Relaxed structures: Fm-3m Al(110) on Fd-3m ZnGa2O4(110)

4 cells of Al(110) on 1 of ZnGa2O4(110), with [1-10] along [1-10]; the film is strained by +4.6% and +4.6% in the plane and −2.8% along its normal. The learned potential PET-MAD placed the film on the substrate, for up to three pairs of terminations. DFT then relaxed up to 6 Å on each side of the interface, with the rest of the substrate held and the rest of the film rigid, and the same atoms of each slab alone.

The interface (Al36Ga28O56Zn14), relaxed in r2SCAN+rVV10:
134
Lattice="5.8848 0 0 0 8.3223 0 0 0 46.08" pbc="T T F"
O 2.953 4.869 6.776
O 2.944 1.288 7.156
Ga 2.947 3.179 7.199
Zn 2.944 6.181 8.17
O 1.551 2.928 8.526
O 4.336 2.924 8.531
O 1.428 7.407 8.48
O 4.459 7.407 8.481
Ga 1.605 0.915 8.558
Ga 4.281 0.913 8.561
Zn 0 3.943 8.783
O 0.002 0.962 9.665
Ga 0.002 7.223 9.738
O 2.943 1.165 9.93
Ga 2.942 3.124 10.011
O 2.942 5.07 10.041
O 0.001 5.299 10.053
Zn 0 2.032 11.376
O 1.576 3.222 11.412
O 4.307 3.221 11.413
Ga 1.485 5.237 11.394
Ga 4.399 5.237 11.393
O 1.31 7.183 11.378
O 4.574 7.184 11.379
Zn 2.942 8.228 11.452
O 2.942 5.106 12.723
O 0 5.296 12.723
Ga 2.942 3.121 12.857
Ga 0 7.282 12.857
O 0 0.945 12.991
O 2.942 1.135 12.991
Ga 1.471 1.04 14.328
Ga 4.414 1.04 14.328
O 1.605 3.026 14.328
O 4.279 3.026 14.328
Zn 0 4.161 14.328
Zn 2.942 6.242 14.328
O 1.337 7.377 14.328
O 4.548 7.377 14.328
O 0 0.945 15.665
O 2.942 1.135 15.665
Ga 2.942 3.121 15.799
Ga 0 7.282 15.799
O 2.942 5.106 15.933
O 0 5.296 15.933
Zn 2.942 0 17.27
Zn 0 2.081 17.27
O 1.605 3.216 17.27
O 4.279 3.216 17.27
Ga 1.471 5.202 17.27
Ga 4.414 5.202 17.27
O 1.337 7.187 17.27
O 4.548 7.187 17.27
O 2.942 5.106 18.607
O 0 5.296 18.607
Ga 2.942 3.121 18.741
Ga 0 7.282 18.741
O 0 0.945 18.876
O 2.942 1.135 18.876
Ga 1.471 1.04 20.213
Ga 4.414 1.04 20.213
O 1.605 3.026 20.213
O 4.279 3.026 20.213
Zn 0 4.161 20.213
Zn 2.942 6.242 20.213
O 1.337 7.377 20.213
O 4.548 7.377 20.213
O 0 0.945 21.55
O 2.942 1.135 21.55
Ga 2.942 3.121 21.684
Ga 0 7.282 21.684
O 2.942 5.106 21.818
O 0 5.296 21.818
Zn 2.945 0.02 23.14
O 1.605 3.178 23.142
O 4.284 3.189 23.133
Ga 1.444 5.174 23.13
Ga 4.442 5.178 23.131
Zn 5.877 2.059 23.189
O 1.325 7.21 23.2
O 4.552 7.198 23.195
O 2.94 5.085 24.353
O 0.012 5.285 24.494
Ga 2.963 3.142 24.614
Ga 5.872 7.242 24.718
O 2.949 1.127 24.833
O 5.816 0.968 24.905
Zn 2.941 6.538 25.491
Ga 1.447 1.145 26.016
O 4.271 3.197 26.041
O 1.632 3.114 26.052
O 4.566 7.292 26.144
O 1.363 7.406 26.127
Ga 4.383 1.141 26.279
Zn 0.02 4.329 26.369
O 2.913 5.559 27.312
Ga 2.988 3.603 27.515
Al 4.474 6.445 27.803
Al 1.381 6.514 27.805
O 1.474 1.066 27.861
Al 3.202 0.971 28.593
Al 0.162 1.627 28.999
Al 5.825 4.25 29.142
Al 5.763 7.266 29.935
Al 2.488 3.225 30.004
Al 2.818 7.194 30.09
Al 4.193 1.103 31.167
Al 4.218 5.131 31.189
Al 1.223 5.257 31.339
Al 1.285 1.003 31.359
Al 5.604 3.114 32.649
Al 2.706 3.135 32.747
Al 5.538 7.266 32.701
Al 2.667 7.286 32.804
Al 1.153 1.032 34.125
Al 4.095 1.032 34.125
Al 1.153 5.193 34.125
Al 4.095 5.193 34.125
Al 2.622 3.111 35.519
Al 5.564 3.111 35.519
Al 2.622 7.272 35.519
Al 5.564 7.272 35.519
Al 1.149 1.031 36.827
Al 4.091 1.031 36.827
Al 1.149 5.192 36.827
Al 4.091 5.192 36.827
Al 2.617 3.113 38.307
Al 5.559 3.113 38.307
Al 2.617 7.274 38.307
Al 5.559 7.274 38.307
Al 1.147 1.032 39.513
Al 4.09 1.032 39.513
Al 1.147 5.193 39.513
Al 4.09 5.193 39.513

The strained slab of Fm-3m Al(110) alone (Al36), relaxed in r2SCAN+rVV10:
36
Lattice="5.8848 0 0 0 8.3223 0 0 0 24" pbc="T T F"
Al 1.206 1.064 6.435
Al 4.148 1.064 6.435
Al 1.206 5.226 6.435
Al 4.148 5.226 6.435
Al 2.677 3.145 7.678
Al 5.62 3.145 7.678
Al 2.677 7.306 7.678
Al 5.62 7.306 7.678
Al 1.207 1.065 9.183
Al 4.149 1.065 9.183
Al 1.207 5.226 9.183
Al 4.149 5.226 9.183
Al 2.678 3.145 10.552
Al 5.621 3.145 10.552
Al 2.678 7.306 10.552
Al 5.621 7.306 10.552
Al 1.208 1.065 11.991
Al 4.151 1.065 11.991
Al 1.208 5.226 11.991
Al 4.151 5.226 11.991
Al 2.678 3.144 13.384
Al 5.62 3.144 13.384
Al 2.678 7.305 13.384
Al 5.62 7.305 13.384
Al 1.204 1.064 14.692
Al 4.147 1.064 14.692
Al 1.204 5.225 14.692
Al 4.147 5.225 14.692
Al 2.673 3.146 16.172
Al 5.615 3.146 16.172
Al 2.673 7.307 16.172
Al 5.615 7.307 16.172
Al 1.203 1.064 17.378
Al 4.146 1.064 17.378
Al 1.203 5.225 17.378
Al 4.146 5.225 17.378
